Relaxed structures: P4/nmm CuMnAs(110) on P-3m1 CaO2H2(0001)

2 cells of CuMnAs(110) on 6 of CaO2H2(0001), with [001] along [1-100]; the film is strained by +0.3% and −1.3% in the plane and +0.5% along its normal. The learned potential PET-MAD placed the film on the substrate, for up to three pairs of terminations. DFT then relaxed up to 6 Å on each side of the interface, with the rest of the substrate held and the rest of the film rigid, and the same atoms of each slab alone.

The interface (20 As, 24 Ca, 20 Cu, 48 H, 20 Mn and 48 O atoms), relaxed in r2SCAN+rVV10:
180
Lattice="0 6.1879 0 -10.7178 0 0 0 0 46.08" pbc="T T F"
H -8.923 1.021 6.892
H -5.351 1.021 6.892
H -1.778 1.021 6.892
H -10.71 4.114 6.892
H -7.137 4.114 6.892
H -3.564 4.114 6.892
O -8.928 1.023 7.85
O -5.355 1.023 7.85
O -1.782 1.023 7.85
O -10.714 4.117 7.85
O -7.141 4.117 7.85
O -3.569 4.117 7.85
Ca -8.926 3.085 8.983
Ca -5.354 3.085 8.983
Ca -1.781 3.085 8.983
Ca -10.713 6.179 8.983
Ca -7.14 6.179 8.983
Ca -3.567 6.179 8.983
O -10.712 2.055 10.134
O -7.14 2.055 10.134
O -3.567 2.055 10.134
O -8.926 5.149 10.134
O -5.354 5.149 10.134
O -1.781 5.149 10.134
H -7.145 2.052 11.095
H -3.573 2.052 11.095
H 0 2.052 11.095
H -8.931 5.146 11.095
H -5.359 5.146 11.095
H -1.786 5.146 11.095
H -8.934 1.031 11.675
H -5.361 1.031 11.675
H -1.788 1.031 11.675
H -7.147 4.125 11.675
H -3.575 4.125 11.675
H -0.002 4.125 11.675
O -8.931 1.031 12.636
O -5.359 1.031 12.636
O -1.786 1.031 12.636
O -7.145 4.125 12.636
O -3.573 4.125 12.636
O 0 4.125 12.636
Ca -7.145 0 13.785
Ca -3.573 0 13.785
Ca 0 0 13.785
Ca -8.931 3.094 13.785
Ca -5.359 3.094 13.785
Ca -1.786 3.094 13.785
O -7.145 2.063 14.934
O -3.573 2.063 14.934
O 0 2.063 14.934
O -8.931 5.157 14.934
O -5.359 5.157 14.934
O -1.786 5.157 14.934
H -7.145 2.063 15.901
H -3.573 2.063 15.901
H 0 2.063 15.901
H -8.931 5.157 15.901
H -5.359 5.157 15.901
H -1.786 5.157 15.901
H -8.931 1.031 16.398
H -5.359 1.031 16.398
H -1.786 1.031 16.398
H -7.145 4.125 16.398
H -3.573 4.125 16.398
H 0 4.125 16.398
O -8.931 1.031 17.366
O -5.359 1.031 17.366
O -1.786 1.031 17.366
O -7.145 4.125 17.366
O -3.573 4.125 17.366
O 0 4.125 17.366
Ca -7.145 0 18.515
Ca -3.573 0 18.515
Ca 0 0 18.515
Ca -8.931 3.094 18.515
Ca -5.359 3.094 18.515
Ca -1.786 3.094 18.515
O -7.145 2.063 19.664
O -3.573 2.063 19.664
O 0 2.063 19.664
O -8.931 5.157 19.664
O -5.359 5.157 19.664
O -1.786 5.157 19.664
H -3.643 1.897 20.611
H -7.201 2.065 20.624
H -0.014 2.325 20.59
H -8.841 5.094 20.621
H -5.204 5.167 20.614
H -1.929 5.192 20.616
H -5.376 0.892 20.967
H -7.164 4.227 20.997
H -3.203 3.917 21.147
H -9.405 0.782 21.54
H -1.162 1.033 21.729
H -0.163 4.75 21.84
O -5.24 0.972 21.917
O -7.249 4.171 21.956
O -3.301 4.152 22.076
O -9.097 0.965 22.435
O -1.472 1.071 22.64
O -0.001 4.365 22.708
Ca -5.302 3.109 22.93
Ca -7.034 0.021 23.186
Ca -3.509 0.005 23.248
Ca -8.856 3.106 23.205
Ca -1.813 3.16 23.608
Ca -10.605 0.103 24.119
O -7.025 2.128 24.085
O -5.295 5.054 24.083
O -3.733 2.059 24.201
O -2.063 5.337 24.92
O -8.407 5.352 24.902
H -6.997 2.223 25.049
O -10.541 2.479 24.963
H -5.294 5.029 25.052
H -3.81 2.119 25.162
H -10.315 3.368 25.287
H -8.146 4.53 25.354
H -2.091 4.619 25.58
Mn -7.951 0.04 26.972
Mn -2.546 0.098 27.075
Mn -10.606 2.063 27.142
As -2.59 2.618 27.133
As -7.858 2.586 27.158
As -10.6 5.767 27.223
As -5.224 5.828 27.199
Mn -5.238 2.08 27.427
Cu -9.224 4.166 28.435
Cu -6.567 4.227 28.46
Cu -3.885 4.222 28.468
Cu -1.227 4.17 28.456
Mn -7.894 2.113 29.744
Mn -2.538 2.12 29.742
Mn -10.575 0.089 29.763
Mn -5.224 0.091 29.79
As -7.905 5.815 29.847
As -10.575 2.572 29.856
As -5.218 2.585 29.94
As -2.538 5.822 29.86
Cu -9.237 4.196 31.156
Cu -6.582 4.213 31.174
Cu -3.856 4.211 31.176
Cu -1.195 4.194 31.158
Mn -7.898 0.105 32.495
Mn -2.54 0.105 32.495
Mn -10.578 2.089 32.495
Mn -5.219 2.089 32.495
As -7.898 2.557 32.495
As -2.54 2.557 32.495
As -10.578 5.825 32.495
As -5.219 5.825 32.495
Cu -9.238 4.191 33.837
Cu -6.559 4.191 33.837
Cu -3.879 4.191 33.837
Cu -1.2 4.191 33.837
Mn -10.578 0.105 35.18
Mn -5.219 0.105 35.18
Mn -7.898 2.089 35.18
Mn -2.54 2.089 35.18
As -10.578 2.557 35.18
As -5.219 2.557 35.18
As -7.898 5.825 35.18
As -2.54 5.825 35.18
Cu -9.238 4.191 36.522
Cu -6.559 4.191 36.522
Cu -3.879 4.191 36.522
Cu -1.2 4.191 36.522
Mn -7.898 0.105 37.864
Mn -2.54 0.105 37.864
Mn -10.578 2.089 37.864
Mn -5.219 2.089 37.864
As -7.898 2.557 37.864
As -2.54 2.557 37.864
As -10.578 5.825 37.864
As -5.219 5.825 37.864
Cu -9.238 4.191 39.207
Cu -6.559 4.191 39.207
Cu -3.879 4.191 39.207
Cu -1.2 4.191 39.207

The strained slab of P4/nmm CuMnAs(110) alone (20 As, 20 Cu and 20 Mn atoms), relaxed in r2SCAN+rVV10:
60
Lattice="0 6.1879 0 -10.7178 0 0 0 0 25.6" pbc="T T F"
As -7.889 2.603 6.727
As -2.53 2.603 6.727
As -10.568 5.774 6.726
As -5.209 5.774 6.726
Mn -7.888 0.132 6.939
Mn -2.53 0.132 6.939
Mn -10.569 2.058 6.939
Mn -5.21 2.058 6.939
Cu -9.228 4.189 8.052
Cu -6.548 4.188 8.052
Cu -3.869 4.189 8.052
Cu -1.19 4.188 8.052
Mn -10.566 0.073 9.347
Mn -5.208 0.073 9.347
Mn -7.887 2.116 9.347
Mn -2.528 2.116 9.347
As -10.566 2.571 9.522
As -5.207 2.571 9.522
As -7.887 5.806 9.522
As -2.528 5.806 9.522
Cu -9.225 4.188 10.802
Cu -6.545 4.189 10.803
Cu -3.866 4.188 10.802
Cu -1.186 4.189 10.803
Mn -7.883 0.103 12.129
Mn -2.524 0.103 12.129
Mn -10.562 2.086 12.129
Mn -5.204 2.086 12.129
As -7.883 2.555 12.129
As -2.524 2.555 12.129
As -10.562 5.822 12.129
As -5.204 5.822 12.129
Cu -9.223 4.188 13.471
Cu -6.543 4.188 13.471
Cu -3.864 4.188 13.471
Cu -1.184 4.188 13.471
Mn -10.562 0.103 14.813
Mn -5.204 0.103 14.813
Mn -7.883 2.086 14.813
Mn -2.524 2.086 14.813
As -10.562 2.555 14.813
As -5.204 2.555 14.813
As -7.883 5.822 14.813
As -2.524 5.822 14.813
Cu -9.223 4.188 16.156
Cu -6.543 4.188 16.156
Cu -3.864 4.188 16.156
Cu -1.184 4.188 16.156
Mn -7.883 0.103 17.498
Mn -2.524 0.103 17.498
Mn -10.562 2.086 17.498
Mn -5.204 2.086 17.498
As -7.883 2.555 17.498
As -2.524 2.555 17.498
As -10.562 5.822 17.498
As -5.204 5.822 17.498
Cu -9.223 4.188 18.84
Cu -6.543 4.188 18.84
Cu -3.864 4.188 18.84
Cu -1.184 4.188 18.84

The interface (20 As, 24 Ca, 20 Cu, 48 H, 20 Mn and 48 O atoms), relaxed in r2SCAN+rVV10:
180
Lattice="0 6.1879 0 -10.7178 0 0 0 0 44.8" pbc="T T F"
H -8.923 1.021 6.51
H -5.351 1.021 6.51
H -1.778 1.021 6.51
H -10.71 4.114 6.51
H -7.137 4.114 6.51
H -3.564 4.114 6.51
O -8.928 1.023 7.467
O -5.355 1.023 7.467
O -1.782 1.023 7.467
O -10.714 4.117 7.467
O -7.141 4.117 7.467
O -3.569 4.117 7.467
Ca -8.926 3.085 8.601
Ca -5.354 3.085 8.601
Ca -1.781 3.085 8.601
Ca -10.713 6.179 8.601
Ca -7.14 6.179 8.601
Ca -3.567 6.179 8.601
O -10.712 2.055 9.751
O -7.14 2.055 9.751
O -3.567 2.055 9.751
O -8.926 5.149 9.751
O -5.354 5.149 9.751
O -1.781 5.149 9.751
H -7.145 2.052 10.712
H -3.573 2.052 10.712
H 0 2.052 10.712
H -8.931 5.146 10.712
H -5.359 5.146 10.712
H -1.786 5.146 10.712
H -8.934 1.031 11.292
H -5.361 1.031 11.292
H -1.788 1.031 11.292
H -7.147 4.125 11.292
H -3.575 4.125 11.292
H -0.002 4.125 11.292
O -8.931 1.031 12.254
O -5.359 1.031 12.254
O -1.786 1.031 12.254
O -7.145 4.125 12.254
O -3.573 4.125 12.254
O 0 4.125 12.254
Ca -7.145 0 13.403
Ca -3.573 0 13.403
Ca 0 0 13.403
Ca -8.931 3.094 13.403
Ca -5.359 3.094 13.403
Ca -1.786 3.094 13.403
O -7.145 2.063 14.552
O -3.573 2.063 14.552
O 0 2.063 14.552
O -8.931 5.157 14.552
O -5.359 5.157 14.552
O -1.786 5.157 14.552
H -7.145 2.063 15.519
H -3.573 2.063 15.519
H 0 2.063 15.519
H -8.931 5.157 15.519
H -5.359 5.157 15.519
H -1.786 5.157 15.519
H -8.931 1.031 16.016
H -5.359 1.031 16.016
H -1.786 1.031 16.016
H -7.145 4.125 16.016
H -3.573 4.125 16.016
H 0 4.125 16.016
O -8.931 1.031 16.983
O -5.359 1.031 16.983
O -1.786 1.031 16.983
O -7.145 4.125 16.983
O -3.573 4.125 16.983
O 0 4.125 16.983
Ca -7.145 0 18.132
Ca -3.573 0 18.132
Ca 0 0 18.132
Ca -8.931 3.094 18.132
Ca -5.359 3.094 18.132
Ca -1.786 3.094 18.132
O -7.145 2.063 19.281
O -3.573 2.063 19.281
O 0 2.063 19.281
O -8.931 5.157 19.281
O -5.359 5.157 19.281
O -1.786 5.157 19.281
H -7.129 2.036 20.244
H -3.597 2.042 20.244
H -10.716 2.116 20.244
H -5.358 5.077 20.241
H -8.944 5.195 20.244
H -1.764 5.205 20.243
H -5.355 1.017 20.644
H -9.018 1.153 20.823
H -1.692 1.162 20.825
H -7.29 4.01 20.783
H -3.405 4.015 20.785
H -10.713 4.142 20.944
O -5.35 1.041 21.608
O -7.194 4.079 21.739
O -3.506 4.077 21.741
O -8.957 1.086 21.782
O -1.743 1.085 21.784
O -10.71 4.139 21.907
Ca -7.114 6.184 22.733
Ca -3.587 6.183 22.733
Ca -5.35 3.06 22.849
Ca -10.709 0.04 22.953
Ca -8.905 3.104 23.058
Ca -1.796 3.104 23.062
O -5.35 5.155 23.833
O -7.101 1.956 23.971
O -3.6 1.955 23.972
O -10.708 2.042 24.077
O -8.922 5.219 24.191
O -1.776 5.22 24.193
H -5.349 5.361 24.786
H -8.621 5.939 24.768
H -2.078 5.939 24.769
H -6.933 1.968 24.921
H -3.772 1.964 24.922
H -10.708 2.114 25.04
Cu -9.317 4.437 26.248
Cu -1.374 4.438 26.248
Cu -6.672 4.489 26.47
Cu -4.021 4.489 26.47
As -5.346 2.798 27.364
As -10.705 2.894 27.375
As -8.04 6.14 27.409
As -2.652 6.14 27.41
Mn -5.346 0.33 27.584
Mn -10.705 0.366 27.578
Mn -8.033 2.442 27.584
Mn -2.66 2.442 27.584
Cu -9.367 4.5 28.902
Cu -1.325 4.5 28.903
Cu -6.677 4.474 28.977
Cu -4.015 4.474 28.978
Mn -8.03 0.38 30.17
Mn -2.662 0.38 30.171
Mn -10.705 2.429 30.155
Mn -5.346 2.409 30.179
As -8.033 2.852 30.228
As -2.659 2.852 30.228
As -10.705 6.137 30.222
As -5.346 6.135 30.235
Cu -9.365 4.494 31.56
Cu -6.686 4.494 31.56
Cu -4.006 4.494 31.56
Cu -1.327 4.494 31.56
Mn -10.705 0.408 32.902
Mn -5.346 0.408 32.902
Mn -8.025 2.391 32.902
Mn -2.667 2.391 32.902
As -10.705 2.86 32.902
As -5.346 2.86 32.902
As -8.025 6.127 32.902
As -2.667 6.127 32.902
Cu -9.365 4.494 34.244
Cu -6.686 4.494 34.244
Cu -4.006 4.494 34.244
Cu -1.327 4.494 34.244
Mn -8.025 0.408 35.587
Mn -2.667 0.408 35.587
Mn -10.705 2.391 35.587
Mn -5.346 2.391 35.587
As -8.025 2.86 35.587
As -2.667 2.86 35.587
As -10.705 6.127 35.587
As -5.346 6.127 35.587
Cu -9.365 4.494 36.929
Cu -6.686 4.494 36.929
Cu -4.006 4.494 36.929
Cu -1.327 4.494 36.929
Mn -10.705 0.408 38.272
Mn -5.346 0.408 38.272
Mn -8.025 2.391 38.272
Mn -2.667 2.391 38.272
As -10.705 2.86 38.272
As -5.346 2.86 38.272
As -8.025 6.127 38.272
As -2.667 6.127 38.272

The strained slab of P4/nmm CuMnAs(110) alone (20 As, 20 Cu and 20 Mn atoms), relaxed in r2SCAN+rVV10:
60
Lattice="0 6.1879 0 -10.7178 0 0 0 0 25.6" pbc="T T F"
Cu -9.361 4.477 6.991
Cu -6.682 4.477 6.991
Cu -4.002 4.477 6.991
Cu -1.323 4.477 6.991
As -10.701 2.822 7.913
As -5.342 2.822 7.913
As -8.021 6.133 7.912
As -2.663 6.133 7.912
Mn -10.701 0.334 8.122
Mn -5.342 0.334 8.122
Mn -8.022 2.432 8.123
Mn -2.663 2.432 8.123
Cu -9.362 4.477 9.518
Cu -6.683 4.477 9.518
Cu -4.003 4.477 9.518
Cu -1.324 4.477 9.518
Mn -8.023 0.361 10.742
Mn -2.664 0.361 10.742
Mn -10.703 2.405 10.743
Mn -5.344 2.405 10.743
As -8.024 2.831 10.789
As -2.665 2.831 10.789
As -10.703 6.123 10.789
As -5.344 6.123 10.789
Cu -9.365 4.477 12.129
Cu -6.686 4.477 12.129
Cu -4.006 4.477 12.129
Cu -1.327 4.477 12.129
Mn -10.705 0.391 13.471
Mn -5.346 0.391 13.471
Mn -8.025 2.375 13.471
Mn -2.666 2.375 13.471
As -10.705 2.843 13.471
As -5.346 2.843 13.471
As -8.025 6.111 13.471
As -2.666 6.111 13.471
Cu -9.365 4.477 14.813
Cu -6.686 4.477 14.813
Cu -4.006 4.477 14.813
Cu -1.327 4.477 14.813
Mn -8.025 0.391 16.156
Mn -2.666 0.391 16.156
Mn -10.705 2.375 16.156
Mn -5.346 2.375 16.156
As -8.025 2.843 16.156
As -2.666 2.843 16.156
As -10.705 6.111 16.156
As -5.346 6.111 16.156
Cu -9.365 4.477 17.498
Cu -6.686 4.477 17.498
Cu -4.006 4.477 17.498
Cu -1.327 4.477 17.498
Mn -10.705 0.391 18.84
Mn -5.346 0.391 18.84
Mn -8.025 2.375 18.84
Mn -2.666 2.375 18.84
As -10.705 2.843 18.84
As -5.346 2.843 18.84
As -8.025 6.111 18.84
As -2.666 6.111 18.84
